Relaxed structures: Sr(111) on Ti2N(111) (anti-rutile structure)

The metal film is strained to fit the substrate, and the learned potential PET-MAD placed it. DFT then relaxed the substrate's upper half and the film's two nearest planes, with the rest of the film rigid.

The strained film alone (32 Sr atoms), relaxed in r2SCAN+rVV10:
32
Lattice="-2.6216 11.1137 0 -11.5528 0 0 0 0 31.5438" pbc="T T F"
Sr -0.349 0.51 15.598
Sr -7.863 1.843 15.558
Sr -11.417 4.692 15.558
Sr -7.391 6.017 15.616
Sr -10.951 8.815 15.553
Sr -6.973 10.235 15.615
Sr -3.925 3.329 15.653
Sr -3.433 7.479 15.655
Sr -5.607 1.202 19.035
Sr -1.586 2.585 19.024
Sr -9.134 3.943 19.001
Sr -12.669 6.733 19.017
Sr -8.683 8.135 19.018
Sr -4.686 9.545 19.049
Sr -12.214 10.891 19.003
Sr -5.139 5.378 19.073
Sr -3.286 0.514 22.499
Sr -10.834 1.903 22.499
Sr -6.83 3.293 22.499
Sr -2.825 4.682 22.499
Sr -10.373 6.071 22.499
Sr -6.369 7.46 22.499
Sr -2.364 8.85 22.499
Sr -9.912 10.239 22.499
Sr -0.77 0.051 26.001
Sr -8.318 1.44 26.001
Sr -4.314 2.83 26.001
Sr -11.862 4.219 26.001
Sr -7.857 5.608 26.001
Sr -3.853 6.997 26.001
Sr -11.401 8.386 26.001
Sr -7.396 9.776 26.001

The substrate's slab alone (32 N and 64 Ti atoms), relaxed in r2SCAN+rVV10:
96
Lattice="-2.6216 11.1137 0 -11.5528 0 0 0 0 31.5438" pbc="T T F"
N -10.228 1.003 5.5
N -4.451 1.003 5.5
N -8.65 6.56 5.5
N -2.874 6.56 5.5
Ti -8.602 2.21 5.558
Ti -2.825 2.21 5.558
Ti -12.801 7.767 5.558
Ti -7.024 7.767 5.558
Ti -11.456 2.614 5.78
Ti -5.68 2.614 5.78
Ti -7.46 4.924 5.756
Ti -1.684 4.924 5.756
Ti -9.879 8.171 5.78
Ti -4.102 8.171 5.78
Ti -11.659 10.481 5.756
Ti -5.883 10.481 5.756
Ti -10.287 5.348 5.913
Ti -4.511 5.348 5.913
Ti -8.71 10.905 5.913
Ti -2.933 10.905 5.913
N -7.353 3.179 6.795
N -1.577 3.179 6.795
N -11.552 8.736 6.795
N -5.776 8.736 6.795
Ti -10.167 1.049 7.736
Ti -4.391 1.049 7.736
Ti -8.59 6.606 7.736
Ti -2.813 6.606 7.736
Ti -7.281 1.461 7.94
Ti -1.505 1.461 7.94
Ti -9.004 3.717 7.915
Ti -3.228 3.717 7.915
N -10.258 5.35 7.95
N -4.481 5.35 7.95
Ti -11.48 7.018 7.94
Ti -5.704 7.018 7.94
Ti -13.203 9.274 7.915
Ti -7.427 9.274 7.915
N -8.681 10.907 7.95
N -2.904 10.907 7.95
Ti -11.908 4.132 8.15
Ti -6.132 4.132 8.15
Ti -10.331 9.689 8.15
Ti -4.555 9.689 8.15
N -8.931 1.981 9.091
N -3.155 1.981 9.091
N -13.13 7.538 9.091
N -7.354 7.538 9.091
Ti -10.132 5.35 10.007
Ti -4.356 5.35 10.007
Ti -8.555 10.906 10.007
Ti -2.778 10.906 10.007
Ti -10.635 2.488 10.158
Ti -4.859 2.488 10.158
N -11.812 4.173 10.229
N -6.036 4.173 10.229
Ti -9.058 8.045 10.158
Ti -3.282 8.045 10.158
N -10.235 9.73 10.229
N -4.458 9.73 10.229
Ti -8.819 0.312 10.333
Ti -3.043 0.312 10.333
Ti -7.242 5.869 10.333
Ti -1.465 5.869 10.333
Ti -7.755 3.014 10.402
Ti -1.979 3.014 10.402
Ti -11.954 8.571 10.402
Ti -6.178 8.571 10.402
N -10.637 0.871 11.377
N -4.86 0.871 11.377
N -9.059 6.428 11.377
N -3.283 6.428 11.377
Ti -6.675 1.288 12.313
Ti -0.898 1.288 12.313
Ti -11.741 4.096 12.278
Ti -5.964 4.096 12.278
Ti -10.874 6.845 12.313
Ti -5.097 6.845 12.313
Ti -10.164 9.652 12.278
Ti -4.387 9.652 12.278
Ti -8.663 4.781 12.496
Ti -2.887 4.781 12.496
Ti -12.862 10.338 12.496
Ti -7.086 10.338 12.496
Ti -9.389 1.947 12.594
Ti -3.613 1.947 12.594
N -7.676 3.029 12.611
N -1.9 3.029 12.611
Ti -7.812 7.504 12.594
Ti -2.036 7.504 12.594
N -11.875 8.586 12.611
N -6.099 8.586 12.611
N -8.409 0.238 12.673
N -2.633 0.238 12.673
N -12.608 5.795 12.673
N -6.832 5.795 12.673

The strained film alone (32 Sr atoms), relaxed in r2SCAN+rVV10:
32
Lattice="-2.6216 11.1137 0 -11.5528 0 0 0 0 31.5438" pbc="T T F"
Sr -3.161 7.776 14.949
Sr -11.626 0.815 14.957
Sr -7.642 2.215 14.951
Sr -3.633 3.601 14.961
Sr -11.178 4.996 14.954
Sr -7.175 6.391 14.951
Sr -10.711 9.161 14.952
Sr -6.705 10.543 14.962
Sr -9.362 0.083 18.367
Sr -5.361 1.468 18.369
Sr -1.356 2.877 18.36
Sr -8.893 4.264 18.361
Sr -4.899 5.639 18.369
Sr -12.446 7.032 18.37
Sr -8.46 8.424 18.372
Sr -4.455 9.814 18.368
Sr -3.092 0.732 21.862
Sr -10.641 2.121 21.862
Sr -6.636 3.51 21.862
Sr -2.631 4.9 21.862
Sr -10.18 6.289 21.862
Sr -6.175 7.678 21.862
Sr -2.17 9.067 21.862
Sr -9.719 10.456 21.862
Sr -0.576 0.269 25.364
Sr -8.125 1.658 25.364
Sr -4.12 3.047 25.364
Sr -11.668 4.437 25.364
Sr -7.664 5.826 25.364
Sr -3.659 7.215 25.364
Sr -11.207 8.604 25.364
Sr -7.203 9.993 25.364
